Relaxed structures from a DFT study of cyclo[CCCH(O)CCHCH] adsorbed on Mo(111)

They can include metastable forms and reference structures, such as a clean host or a free molecule. Learned potentials proposed many of the starting structures, and made any amorphous part.

A slab (C6H3Mo84O), relaxed in rev-vdW-DF2 with the first 42 atoms held:
94
Lattice="11.7814 0 0 -5.8907 10.203 0 0 0 25" pbc="T T F"
Mo 9.257 0.486 6
Mo 1.683 1.943 6
Mo 5.891 3.401 6
Mo -1.683 4.859 6
Mo 2.525 6.316 6
Mo 6.732 7.774 6
Mo -0.841 9.231 6
Mo 6.732 0.972 6.909
Mo -0.841 2.429 6.909
Mo 3.366 3.887 6.909
Mo 7.574 5.344 6.909
Mo 0 6.802 6.909
Mo 4.208 8.26 6.909
Mo -3.366 9.717 6.909
Mo 0 0 7.818
Mo 4.208 1.458 7.818
Mo 8.415 2.915 7.818
Mo 0.842 4.373 7.818
Mo 5.049 5.83 7.818
Mo -2.525 7.288 7.818
Mo 1.683 8.745 7.818
Mo 9.257 0.486 8.727
Mo 1.683 1.943 8.727
Mo 5.891 3.401 8.727
Mo -1.683 4.859 8.727
Mo 2.525 6.316 8.727
Mo 6.732 7.774 8.727
Mo -0.841 9.231 8.727
Mo 6.732 0.972 9.636
Mo -0.841 2.429 9.636
Mo 3.366 3.887 9.636
Mo 7.574 5.344 9.636
Mo 0 6.802 9.636
Mo 4.208 8.26 9.636
Mo -3.366 9.717 9.636
Mo 0 0 10.545
Mo 4.208 1.458 10.545
Mo 8.415 2.915 10.545
Mo 0.842 4.373 10.545
Mo 5.049 5.83 10.545
Mo -2.525 7.288 10.545
Mo 1.683 8.745 10.545
Mo 9.258 0.483 11.464
Mo 1.688 1.946 11.47
Mo 5.889 3.404 11.468
Mo -1.685 4.849 11.463
Mo 2.526 6.314 11.473
Mo 6.716 7.781 11.469
Mo -0.842 9.239 11.46
Mo 6.734 0.963 12.38
Mo -0.844 2.426 12.388
Mo 3.374 3.884 12.414
Mo 7.582 5.327 12.371
Mo -0.006 6.795 12.386
Mo 4.188 8.257 12.385
Mo -3.373 9.725 12.356
Mo -2.548 7.289 13.238
Mo 0.009 0.001 13.298
Mo 4.186 1.446 13.313
Mo 8.402 2.92 13.299
Mo 0.851 4.373 13.305
Mo 5.058 5.828 13.325
Mo 1.688 8.73 13.295
Mo 6.734 7.782 14.132
Mo -1.706 4.865 14.249
Mo -0.857 9.203 14.213
Mo 9.269 0.465 14.265
Mo 1.651 1.926 14.264
Mo 5.878 3.368 14.252
Mo 2.527 6.31 14.273
Mo 6.714 0.947 15.002
Mo -0.879 2.477 15.017
Mo -0.052 6.8 15.027
Mo 3.389 3.882 15.054
Mo 7.561 5.302 15.105
Mo 4.177 8.243 15.086
Mo -3.331 9.735 15.131
Mo 0.846 4.376 15.742
Mo 11.721 0.077 15.79
Mo 4.234 1.447 15.787
Mo 8.405 2.838 15.766
Mo 5.129 5.817 15.828
Mo -2.515 7.254 15.847
Mo 1.631 8.754 15.751
C -4.679 8.884 16.788
O 4.993 7.558 16.951
C 7.231 6.482 17.052
C -3.313 8.996 17.182
C 6.357 7.7 17.391
C -3.342 6.605 17.837
C -2.753 7.933 17.987
H -2.785 5.733 18.195
H 6.312 7.831 18.489
H -1.823 8.062 18.544

A slab (C6H3Mo84O), relaxed in rev-vdW-DF2 with the first 42 atoms held:
94
Lattice="11.7814 0 0 -5.8907 10.203 0 0 0 25" pbc="T T F"
Mo 9.257 0.486 6
Mo 1.683 1.943 6
Mo 5.891 3.401 6
Mo -1.683 4.859 6
Mo 2.525 6.316 6
Mo 6.732 7.774 6
Mo -0.841 9.231 6
Mo 6.732 0.972 6.909
Mo -0.841 2.429 6.909
Mo 3.366 3.887 6.909
Mo 7.574 5.344 6.909
Mo 0 6.802 6.909
Mo 4.208 8.26 6.909
Mo -3.366 9.717 6.909
Mo 0 0 7.818
Mo 4.208 1.458 7.818
Mo 8.415 2.915 7.818
Mo 0.842 4.373 7.818
Mo 5.049 5.83 7.818
Mo -2.525 7.288 7.818
Mo 1.683 8.745 7.818
Mo 9.257 0.486 8.727
Mo 1.683 1.943 8.727
Mo 5.891 3.401 8.727
Mo -1.683 4.859 8.727
Mo 2.525 6.316 8.727
Mo 6.732 7.774 8.727
Mo -0.841 9.231 8.727
Mo 6.732 0.972 9.636
Mo -0.841 2.429 9.636
Mo 3.366 3.887 9.636
Mo 7.574 5.344 9.636
Mo 0 6.802 9.636
Mo 4.208 8.26 9.636
Mo -3.366 9.717 9.636
Mo 0 0 10.545
Mo 4.208 1.458 10.545
Mo 8.415 2.915 10.545
Mo 0.842 4.373 10.545
Mo 5.049 5.83 10.545
Mo -2.525 7.288 10.545
Mo 1.683 8.745 10.545
Mo 9.265 0.497 11.464
Mo 1.684 1.948 11.482
Mo 5.883 3.395 11.475
Mo -1.682 4.851 11.456
Mo 2.53 6.311 11.46
Mo 6.726 7.771 11.462
Mo -0.849 9.236 11.461
Mo -0.006 6.802 12.349
Mo 6.74 0.973 12.388
Mo -0.833 2.432 12.414
Mo 3.361 3.865 12.413
Mo 7.549 5.327 12.378
Mo 4.209 8.264 12.379
Mo -3.375 9.716 12.396
Mo -0.001 0.013 13.28
Mo 4.195 1.444 13.315
Mo 8.44 2.91 13.314
Mo 0.839 4.369 13.309
Mo 5.026 5.803 13.308
Mo -2.548 7.262 13.265
Mo 1.688 8.761 13.28
Mo -1.726 4.859 14.21
Mo 2.519 6.322 14.171
Mo 6.679 7.756 14.24
Mo -0.849 9.22 14.228
Mo 9.28 0.486 14.264
Mo 1.647 1.941 14.311
Mo 5.838 3.366 14.293
Mo 6.786 0.956 15.017
Mo 7.535 5.336 15.008
Mo -0.026 6.857 14.957
Mo 4.183 8.254 15.01
Mo -3.347 9.556 15.052
Mo -0.849 2.509 15.211
Mo 3.353 3.864 15.155
Mo 1.678 8.751 15.741
Mo 4.306 1.283 15.791
Mo 8.368 2.951 15.779
Mo 0.698 4.634 15.828
Mo 5.065 5.86 15.773
Mo -2.545 7.208 15.754
Mo 5.839 10.173 15.797
C 2.484 2.243 16.419
C 2.086 0.865 16.602
O 2.376 4.506 17.07
C 0.376 3.041 17.183
C 1.914 3.193 17.424
C 1.015 0.671 17.582
C -0.008 1.718 17.58
H 10.832 1.545 18.114
H -4.913 10.018 18.264
H 2.157 2.955 18.481

A slab (C6H3Mo84O), relaxed in rev-vdW-DF2 with the first 42 atoms held:
94
Lattice="11.7814 0 0 -5.8907 10.203 0 0 0 25" pbc="T T F"
Mo 9.257 0.486 6
Mo 1.683 1.943 6
Mo 5.891 3.401 6
Mo -1.683 4.859 6
Mo 2.525 6.316 6
Mo 6.732 7.774 6
Mo -0.841 9.231 6
Mo 6.732 0.972 6.909
Mo -0.841 2.429 6.909
Mo 3.366 3.887 6.909
Mo 7.574 5.344 6.909
Mo 0 6.802 6.909
Mo 4.208 8.26 6.909
Mo -3.366 9.717 6.909
Mo 0 0 7.818
Mo 4.208 1.458 7.818
Mo 8.415 2.915 7.818
Mo 0.842 4.373 7.818
Mo 5.049 5.83 7.818
Mo -2.525 7.288 7.818
Mo 1.683 8.745 7.818
Mo 9.257 0.486 8.727
Mo 1.683 1.943 8.727
Mo 5.891 3.401 8.727
Mo -1.683 4.859 8.727
Mo 2.525 6.316 8.727
Mo 6.732 7.774 8.727
Mo -0.841 9.231 8.727
Mo 6.732 0.972 9.636
Mo -0.841 2.429 9.636
Mo 3.366 3.887 9.636
Mo 7.574 5.344 9.636
Mo 0 6.802 9.636
Mo 4.208 8.26 9.636
Mo -3.366 9.717 9.636
Mo 0 0 10.545
Mo 4.208 1.458 10.545
Mo 8.415 2.915 10.545
Mo 0.842 4.373 10.545
Mo 5.049 5.83 10.545
Mo -2.525 7.288 10.545
Mo 1.683 8.745 10.545
Mo 9.249 0.484 11.473
Mo 1.683 1.953 11.461
Mo 5.888 3.403 11.461
Mo -1.677 4.85 11.471
Mo 2.521 6.324 11.477
Mo 6.729 7.766 11.464
Mo -0.845 9.228 11.463
Mo 6.717 0.96 12.364
Mo -0.847 2.434 12.397
Mo 3.361 3.893 12.378
Mo 7.58 5.328 12.389
Mo 0.006 6.793 12.404
Mo 4.207 8.257 12.4
Mo -3.363 9.706 12.37
Mo -0.002 0.009 13.245
Mo 4.21 1.444 13.287
Mo 8.414 2.903 13.302
Mo 0.832 4.355 13.315
Mo 5.034 5.858 13.305
Mo -2.527 7.279 13.299
Mo 1.676 8.75 13.31
Mo 9.251 0.498 14.163
Mo 1.691 1.923 14.191
Mo 5.858 3.403 14.217
Mo 6.728 7.76 14.223
Mo -1.691 4.846 14.262
Mo 2.498 6.359 14.291
Mo -0.829 9.218 14.268
Mo 3.359 3.883 15.001
Mo 7.562 5.322 15.018
Mo -0.034 6.765 15.038
Mo -3.372 9.706 15.004
Mo 6.689 0.966 15.063
Mo 4.21 8.291 15.112
Mo -0.825 2.429 15.181
Mo 4.138 1.463 15.749
Mo 5.041 5.788 15.748
Mo -2.523 7.27 15.745
Mo 8.343 2.901 15.81
Mo 0.894 4.355 15.777
Mo 1.689 8.706 15.836
Mo -5.764 10.147 15.804
C 9.771 1.8 16.944
O 7.44 1.337 17.005
C 3.219 9.633 17.025
C -0.693 1.515 17.253
C 8.7 0.836 17.465
C 4.535 9.354 17.57
C 11.351 0.235 17.902
H 4.766 8.355 17.954
H 0.419 0.063 18.569
H 8.69 0.858 18.573
